Tetragonal BaLaNb2O6 from first principles

This crystal was derived from BaLaTi2O6 (P4/mmm; itself a constructed crystal) by replacing Ti by Nb.

r2SCAN: meta-GGA DFT (our DFT code), gave the structure
PBEsol: plane-wave DFT (our DFT code), relaxed for itself
MACE-MPA-0: machine-learned potential, relaxed for itself

Computing times, on virtual CPUs of a shared AMD EPYC server
Method | k-points | One run
r2SCAN (our DFT code) | 9×9×4 | 52 s on 1 CPU
r2SCAN (VASP) | 9×9×4 | not given
PBEsol (our DFT code) | 9×9×4 | 31 s on 1 CPU
r2SCAN (our DFT code, second run) | 9×9×4 | 21 s on 1 CPU
HSE06 (our DFT code) | 9×9×4 | 60 s on 6 CPUs
MACE-MPA-0 | n/a | under 1 s on 1 CPU
PBEsol+DMFT (w2dynamics) | 8×8×4 | not given
One run is the wall time to compute the 10-atom cell from scratch, at fixed geometry with those k-points, plus any analysis of its bands, orbitals and charges, which differs between methods. DMFT's k-points and times are for primitive cells, which can have fewer atoms, and one run covers its bands and all the iterations of its loop.

A machine-learned potential finds that this structure, once disturbed, distorts and gains at least 9 meV per atom. The density of states is a broadened average over interpolated bands, and can be 20% or more from the value at the Fermi level itself.

The crystal is tetragonal (P4/mmm). Its primitive cell in extended XYZ format, in Å:
10
Lattice="4.0849 0 0 0 4.0849 0 0 0 8.13" pbc="T T T"
O 2.042 2.042 0
O 2.042 2.042 4.065
O 0 2.042 2.148
O 0 2.042 5.982
O 2.042 0 2.148
O 2.042 0 5.982
Nb 2.042 2.042 2.059
Nb 2.042 2.042 6.071
Ba 0 0 0
La 0 0 4.065

Property | r2SCAN | PBEsol | MACE-MPA-0
Formation energy (eV/atom) | −3.064 | −2.911 | −2.902
Volume per atom (Å³) | 13.57 | 13.29 | 13.89
Bulk modulus (GPa) | n/a | 192 | 183
Density of states at E_F (states/eV per atom) | 0.36 | 0.36 | n/a
Highest phonon at Γ (cm⁻¹) | n/a | 675 | 623

It has no band gap in r2SCAN, and the states at the Fermi level are mainly Nb d. It has none in HSE06 either. Dynamical mean-field theory (PBEsol+DMFT in w2dynamics; U = 3.1 eV and J = 0.48 eV on Nb d; a static U of 8 eV on O p; no 4f states) describes the paramagnet at 600 K. Such results depend on U and J, and some true Mott insulators stay metals. The paramagnet is a Fermi liquid. It has a mass enhancement of 1.3 and no large unscreened d moment.

At 0 K, PBEsol finds a vibration that is very soft or unstable.